Relaxed structures: CaIn on amorphous Al2O3

The learned potential PET-MAD made the oxide and the electrode by melting and quenching. DFT then relaxed the atoms toward forces of 0.1 eV/Å.

A periodic stack of oxide and electrode (Al58Ca18In17O87), relaxed in r2SCAN:
180
Lattice="10.5 0 0 0 10.5 0 0 0 25.7317" pbc="T T T"
Al 2.802 5.832 0.236
O 6.194 3.292 0.423
O 8.944 4.405 0.435
Al 0.313 0.408 0.473
O 3.473 4.098 0.619
O 6.216 5.777 0.585
O 3.978 1.276 0.721
Al 5.75 1.615 0.691
Al 3.492 10.042 0.847
O 1.666 9.756 0.873
Al 2.801 2.554 1.02
O 1.054 5.839 0.962
Al 1.038 7.776 1.085
Al 7.301 4.528 1.249
Al 5.599 7.422 1.197
O 9.711 8.047 1.197
O 3.934 6.643 1.535
Al 10.09 5.149 1.585
O 4.893 9.306 1.643
O 10.113 1.101 1.93
O 6.194 1.219 2.338
O 8.808 6.036 2.418
O 8.062 9.657 2.57
O 2.263 2.35 2.71
O 6.537 7.615 2.663
O 1.774 7.652 2.746
Al 8.398 7.854 2.701
O 0.159 4.05 2.835
Al 6.256 9.907 2.752
Al 0.485 2.327 2.876
O 7.36 4.04 2.932
Al 3.26 6.545 3.196
Al 9.208 0.326 3.383
Al 6.628 2.576 3.635
O 2.613 4.97 3.744
O 4.848 2.971 4.101
Al 8.096 5.513 4.05
O 7.924 1.348 4.152
Al 3.054 3.176 4.173
Al 0.976 8.214 4.187
O 10.202 9.437 4.233
O 10.448 1.499 4.294
Al 0.786 4.902 4.399
O 8.234 7.39 4.405
O 5.881 9.477 4.417
O 4.215 7.234 4.558
Al 6.387 7.571 4.679
O 9.46 4.832 4.998
O 6.55 5.731 5
O 0.851 6.637 5.038
O 2.196 9.054 5.138
O 1.477 3.449 5.293
O 3.436 1.613 5.527
O 6.869 3.098 5.517
Al 0.441 2.111 5.846
Al 2.695 0.093 5.941
Al 7.944 1.622 5.924
Al 5.09 2.364 5.853
Al 3.398 7.928 5.964
Al 10.229 9.858 6.014
Al 5.721 9.821 6.137
O 8.731 0.112 6.468
O 1.058 0.552 6.46
O 6.149 0.989 6.512
Al 6.31 4.776 6.474
O 6.42 8.242 6.496
O 9.448 2.639 6.612
Al 9.249 4.404 6.703
O 3.994 9.548 6.696
Al 0.651 6.896 6.849
O 10.307 8.416 6.975
O 4.931 3.681 7.06
O 2.415 7.108 7.221
O 7.731 4.547 7.572
O 10.341 5.505 7.559
Al 5.962 7.193 7.981
Ca 3.557 5.207 8.127
Ca 8.559 9.281 8.29
Ca 6.299 2.915 8.917
Ca 3.2 8.694 9.153
Ca 8.73 5.789 9.387
In 6.437 8.29 10.418
In 0.352 10.039 10.507
In 5.665 5.527 10.721
In 5.091 0.436 10.765
Ca 0.731 2.747 10.866
In 8.086 3.411 11.414
In 2.821 5.241 11.419
In 1.028 7.458 11.356
Ca 8.005 0.329 12.239
Ca 4.829 3.03 12.552
Ca 8.965 7.649 13.308
Ca 4.968 7.299 13.397
Ca 1.671 10.414 13.46
In 4.893 0.017 13.679
In 9.714 2.692 13.756
In 7.355 4.982 13.772
In 1.929 3.963 13.968
In 1.645 7.089 14.222
In 10.082 5.303 15.427
In 6.873 9.275 15.368
In 9.496 10.472 15.392
In 4.947 4.565 15.524
In 3.565 1.966 15.612
Ca 6.96 2.061 15.67
Ca 3.651 9.045 16.277
Ca 0.559 2.562 16.632
Ca 7.303 6.348 16.687
Ca 2.515 5.649 17.067
Al 10.438 0.012 18.038
O 3.368 7.554 18.073
Al 5.495 3.884 18.203
O 0.624 1.627 18.724
O 0.906 9.108 18.746
Ca 6.93 9.639 18.685
Ca 3.205 1.279 18.848
O 6.507 7.124 18.756
O 9.07 9.849 18.952
O 1.831 4.717 19.057
Al 4.755 6.958 19.082
O 5.222 2.402 19.185
O 4.484 5.147 19.204
Al 2.482 8.521 19.426
Al 0.474 5.714 19.653
O 9.467 6.815 19.674
Al 9.948 8.588 19.796
Al 7.634 6.787 20.143
Al 0.539 2.61 20.236
Al 3.233 4.314 20.243
O 1.595 7.098 20.247
O 4.258 8.209 20.299
O 2.309 2.689 20.602
O 6.956 0.535 20.665
O 0.015 4.344 20.85
O 7.649 8.394 20.807
Al 5.722 2.008 20.854
O 2.353 9.859 20.865
O 7.039 5.536 21.11
O 10.096 1.459 21.266
O 4.405 0.799 21.503
O 4.525 3.367 21.49
O 10.273 9.069 21.475
Al 8.354 1.385 21.57
Al 4.029 9.406 21.633
O 7.222 2.753 21.704
O 3.06 5.325 21.761
Al 7.058 9.615 21.826
Al 2.231 6.84 21.869
Al 3.249 2.06 22.041
Al 0.961 10.377 21.951
Al 7.121 4.42 22.391
Al 10.345 4.944 22.514
O 0.607 6.555 22.65
O 3.149 8.101 22.685
O 1.764 1.243 22.802
O 5.607 9.302 22.78
O 8.121 0.111 22.855
Al 4.111 4.515 22.997
Al 10.282 8.144 23.004
O 8.707 4.74 23.187
O 3.177 3.069 23.575
O 5.819 4.413 23.621
O 1.002 9.356 23.581
O 0.461 3.883 23.846
Al 1.57 2.512 24.034
O 8.99 7.828 24.038
Al 2.514 8.67 24.215
O 8.852 2.195 24.419
Al 8.139 0.697 24.519
O 3.849 5.599 24.495
Al 9.286 3.79 24.568
Al 5.677 9.47 24.569
O 3.916 9.521 24.908
O 6.432 0.556 25.109
Al 5.17 4.629 25.368
O 2.109 7.485 25.399
Al 8.616 8.519 25.55
O 9.285 10.224 25.455
O 6.721 8.4 25.607
O 1.375 1.909 25.712

A periodic stack of oxide and electrode (Al58Ca18In17O87), relaxed in r2SCAN:
180
Lattice="10.5 0 0 0 10.5 0 0 0 25.9961" pbc="T T T"
Al 6.31 8.725 0.007
O 5.017 2.55 0.057
O 0.108 7.562 0.095
O 4.285 5.383 0.214
O 6.072 10.409 0.206
O 7.146 4.282 0.484
O 0.692 1.828 0.598
O 7.966 8.445 0.625
Al 5.46 4.164 0.686
O 4.935 7.879 0.749
Al 0.912 3.585 0.762
Al 2.701 5.458 1.007
Al 5.956 1.356 1.089
O 0.839 9.762 1.147
Al 8.203 3.592 1.635
O 2.459 3.829 1.738
O 9.958 4.102 1.662
O 7.638 1.835 1.793
Al 0.643 8.052 1.814
O 1.937 6.742 1.938
Al 0.973 0.758 2.058
Al 7.966 7.969 2.326
O 4.897 1.565 2.503
O 5.171 4.159 2.475
O 9.511 7.143 2.481
Al 4.835 7.687 2.514
O 6.522 6.995 2.698
O 2.472 1.232 2.804
Al 3.63 2.922 2.775
Al 8.316 0.727 3.039
Al 9.711 5.416 2.951
O 8.033 4.688 3.092
O 4.364 9.204 3.068
O 10.108 0.823 3.192
Al 3.912 0.296 3.273
Al 6.337 5.28 3.31
O 7.778 9.479 3.321
O 3.971 6.491 3.531
O 1.119 8.364 3.649
Al 2.126 6.78 3.755
O 0.61 5.576 4.019
O 3.179 3.189 4.521
O 8.158 1.456 4.623
O 4.296 0.584 4.973
O 6.101 5.557 5.008
Al 10.053 0.983 5.056
Al 0.477 8.978 5.2
Al 7.739 9.219 5.185
Al 4.337 6.277 5.445
O 2.442 6.572 5.493
O 9.385 9.807 5.452
O 1.177 0.082 5.627
O 0.061 2.589 5.569
Al 4.091 2.158 5.711
Al 1.713 3.221 5.658
Al 0.503 5.955 5.799
O 7.819 7.657 5.924
O 9.184 5.203 6.008
O 4.718 7.952 5.964
O 6.582 10.309 6.045
Al 7.147 1.597 6.062
Al 7.508 5.936 6.099
Al 4.83 9.69 6.056
O 5.677 2.634 6.31
O 0.303 7.645 6.329
O 1.136 4.542 6.655
O 2.662 2.167 6.779
O 4.147 5.022 6.795
Al 9.646 3.647 6.931
O 8.316 2.354 7.13
Al 2.066 0.47 7.223
O 3.556 10.026 7.209
Ca 2.799 7.923 7.444
Al 5.515 4.12 7.492
O 6.838 5.279 7.578
Ca 9.162 8.177 7.862
Ca 2.547 4.58 8.475
Ca 8.298 1.876 9.328
In 0.619 10.219 9.414
In 9.782 4.739 9.785
Ca 6.662 5.904 9.754
In 0.931 7.134 10.124
In 4.79 3.088 10.247
In 6.408 9.024 10.203
In 3.826 7.433 10.583
In 3.667 0.121 10.716
Ca 1.155 2.351 11.155
In 6.176 1.009 11.88
Ca 9.059 9.859 12.036
In 1.702 9.127 12.209
In 4.615 5.216 12.305
Ca 7.785 3.791 12.45
In 7.613 7.048 12.614
Ca 4.823 8.684 13.363
Ca 0.334 5.804 13.517
Ca 3.553 1.975 13.919
In 10.287 2.332 14.116
Ca 7.479 1.2 14.881
In 3.242 5.053 14.96
In 6.12 5.949 14.98
In 7.898 8.536 15.231
Ca 0.547 9.691 15.219
In 8.296 4.229 15.761
In 9.893 6.591 16.542
Ca 4.976 10.135 16.866
Ca 0.644 3.562 17.075
Ca 5.312 3.578 17.168
Ca 2.442 6.966 17.373
Ca 7.344 7.659 18.433
Al 8.133 4.2 18.56
O 9.637 3.332 18.823
O 1.353 8.119 18.992
O 6.007 10.423 18.962
O 6.659 3.053 19.071
O 2.974 5.457 19.112
O 4.786 7.889 19.105
Al 10.24 7.276 19.302
O 1.597 2.679 19.485
O 7.855 5.707 19.512
Al 6.897 1.329 19.627
O 3.242 10.43 19.555
O 9.04 8.584 19.704
O 0.44 0.342 19.759
Al 1.675 9.582 19.813
Al 10.301 2.132 19.902
Al 4.218 6.417 19.923
Al 4.796 9.504 19.869
O 8.582 1.073 19.953
O 4.002 2.91 20.009
Al 2.587 4.062 20.076
Al 2.857 1.554 20.214
O 5.435 5.249 20.399
Al 9.411 10.106 20.42
Al 5.644 3.477 20.662
O 0.12 6.617 20.963
O 6.069 1.65 21.153
Al 7.214 5.724 21.213
O 3.259 7.038 21.328
O 1.541 9.105 21.53
O 10.354 2.683 21.609
O 7.437 3.897 21.623
O 4.89 9.323 21.573
Al 1.531 7.33 21.74
O 2.19 1.237 21.831
O 2.342 4.152 21.852
O 6.153 7.103 22.004
O 9.715 10.278 22.182
Al 8.932 3.343 22.478
O 5.133 3.619 22.535
Al 4.498 7.556 22.501
Al 1.008 10.477 22.63
Al 1.441 2.683 22.715
Al 9.658 6.261 22.659
Al 6.297 2.305 22.779
Al 3.673 4.399 23.084
Al 5.426 10.049 23.063
Al 7.348 7.624 23.236
O 7.994 1.925 23.292
O 9.704 4.624 23.325
O 0.936 6.749 23.303
O 7.154 9.604 23.275
Al 8.59 0.224 23.493
O 4.105 6.075 23.604
O 5.177 1.171 23.669
O 0.652 1.468 23.804
O 8.972 7.618 23.93
O 4.265 8.867 23.854
O 2.91 3.067 24.055
O 1.311 9.57 24.173
O 6.236 7.479 24.69
Al 3.916 1.789 24.816
Al 2.868 9.252 24.906
Al 1.194 6.677 25.015
O 9.429 10.268 25.021
Al 4.523 6.881 25.211
Al 0.705 0.463 25.301
O 2.982 0.439 25.45
O 2.748 7.51 25.4
Al 9.309 8.513 25.405
O 1.411 5.062 25.804

A periodic stack of oxide and electrode (Al58Ca18In17O87), relaxed in r2SCAN:
180
Lattice="10.5 0 0 0 10.5 0 0 0 26.3954" pbc="T T T"
O 7.964 9.894 0.05
Al 3.735 1.461 0.127
O 4.656 2.98 0.179
O 5.657 7.743 0.336
Al 2.027 5.715 0.421
O 5.04 0.148 0.526
Al 9.26 5.531 0.524
Al 4.386 9.004 0.591
Al 6.292 3.415 0.713
O 8.637 3.823 0.762
Al 9.678 9.875 0.775
Al 6.727 0.248 0.989
O 9.899 1.083 1.137
O 7.151 1.924 1.081
O 0.379 5.346 1.147
O 8.211 6.724 1.082
O 1.139 9.651 1.248
O 2.288 7.303 1.256
Al 1.27 1.04 1.514
Al 6.577 6.663 1.51
O 5.805 5.006 1.581
Al 8.863 2.357 1.927
O 2.602 4.684 1.944
O 3.015 1.519 2.009
O 9.453 8.962 2.301
O 4.015 9.063 2.371
Al 4.246 4.915 2.479
Al 0.961 4.473 2.606
O 6.738 9.901 2.598
O 0.073 2.945 2.729
Al 2.97 7.691 2.8
Al 0.574 9.292 2.958
O 6.808 7.313 3.196
Al 7.957 8.712 3.201
O 0.862 0.459 3.333
O 4.186 6.51 3.313
O 8.088 1.984 3.473
Al 5.155 9.889 3.505
Al 3.603 2.148 3.551
O 4.504 3.727 3.74
O 1.593 8.139 3.849
O 5.048 1.11 3.979
Al 0.573 1.955 4.164
O 0.944 5.066 4.258
Al 5.513 7.123 4.425
O 2.174 2.618 4.539
Al 6.757 1.736 4.556
O 8.772 9.078 4.734
O 5.2 8.788 4.867
Al 5.06 4.185 5.435
O 8.626 4.677 5.397
O 10.072 1.532 5.552
O 6.407 3.096 5.647
Al 10.196 5.206 5.551
O 5.625 5.85 5.598
Al 1.413 7.595 5.587
Al 8.933 0.16 5.666
O 7.249 0.536 5.744
Al 2.175 4.479 5.651
O 10.249 6.964 5.893
O 2.405 6.244 6.066
Al 8.97 8.11 6.284
O 3.65 3.821 6.363
Al 7.735 3.865 6.609
O 0.666 3.974 6.553
O 1.692 8.916 6.671
O 7.404 7.643 6.783
Ca 6.045 9.554 7.035
O 9.569 9.657 7.016
Al 10.34 2.454 7.111
Al 6.209 6.423 7.384
Ca 3.175 2.082 7.733
O 8.75 2.869 7.677
O 6.918 4.853 7.802
O 0.884 1.267 7.945
Al 0.721 9.862 7.855
Ca 3.094 7.511 7.994
Ca 7.518 3.641 9.622
In 4.194 10.264 9.705
In 1.16 8.572 10.302
Ca 1.11 1.393 10.422
In 4.277 2.543 10.749
Ca 5.689 7.377 10.726
In 8.746 8.194 10.861
Ca 2.348 5.174 11.476
Ca 6.679 0.311 11.782
In 8.172 5.601 12.287
In 9.175 2.917 12.844
Ca 2.971 9.109 12.811
In 0.228 7.252 12.983
Ca 10.127 10.447 13.387
Ca 5.563 3.575 13.573
In 7.532 8.115 13.745
In 1.6 2.803 13.819
In 4.932 6.745 13.879
In 2.051 5.561 14.607
In 7.54 1.266 14.769
In 2.538 0.7 15.422
Ca 9.155 5.625 15.436
In 0.964 8.662 15.546
Ca 5.316 9.628 15.468
In 8.502 9.324 16.239
In 3.435 7.143 16.555
In 7.073 3.378 16.688
Ca 10.213 1.791 16.807
Ca 3.466 3.748 17.16
Ca 6.474 6.496 17.514
O 8.745 6.119 17.723
Al 9.344 4.485 18.415
Ca 2.47 9.697 18.428
Ca 6.502 0.691 18.588
Al 9.72 7.117 18.813
O 2.305 3.897 19.02
O 0.443 8.355 18.955
O 0.005 2.257 19.111
O 0.094 5.538 19.263
Al 1.598 2.52 19.843
O 8.343 0.566 19.93
Al 4.925 4.922 19.86
O 6.502 6.014 19.894
O 8.47 7.886 19.926
O 2.306 0.938 19.975
O 8.508 3.812 20.021
Al 9.151 2.114 20.191
Al 1.692 5.199 20.153
O 2.751 8.64 20.47
O 3.496 5.76 20.647
Al 1.054 8.322 20.568
Al 8.726 9.507 20.656
Al 3.849 0.735 20.84
Al 7.388 4.813 20.934
Al 7.02 7.402 21.016
O 1.345 3.661 21.345
O 5.9 3.969 21.271
O 1.192 6.685 21.257
Al 3.572 7.416 21.448
O 10.377 9.4 21.427
O 5.319 7.79 21.52
O 3.783 2.354 21.681
O 7.353 9.134 21.756
O 9.536 2.043 21.923
O 7.787 6.111 22.128
O 4.125 10.217 22.321
Al 5.383 2.717 22.435
Al 5.674 9.357 22.351
Al 2.782 3.526 22.714
Al 0.002 3.296 22.819
O 6.731 1.679 22.889
O 10.095 5.024 22.948
Al 0.901 6.233 22.936
Al 8.41 1.422 23.216
O 3.077 7.768 23.21
Al 0.044 9.362 23.192
O 2.348 5.233 23.251
O 10.208 7.573 23.39
O 1.468 2.598 23.616
Al 8.846 6.329 23.602
O 4.383 3.548 23.674
O 1.501 10.107 23.842
O 9.039 10.26 23.753
Al 3.518 9.586 23.978
O 5.39 9.015 24.118
O 9.131 2.683 24.254
Al 3.17 6.355 24.399
O 5.024 6.142 24.48
O 7.71 7.605 24.489
Al 1.907 1.198 24.567
O 3.618 0.824 24.76
Al 5.969 7.538 24.883
Al 8.571 9.042 25.007
Al 4.802 4.349 25.163
O 8.999 5.398 25.168
Al 8.341 3.772 25.324
O 1.564 6.79 25.328
O 6.607 4.01 25.446
O 3.145 8.92 25.745
O 3.312 5.118 25.803
O 10.203 8.855 25.792
O 1.828 1.54 26.294
Al 1.496 8.359 26.26
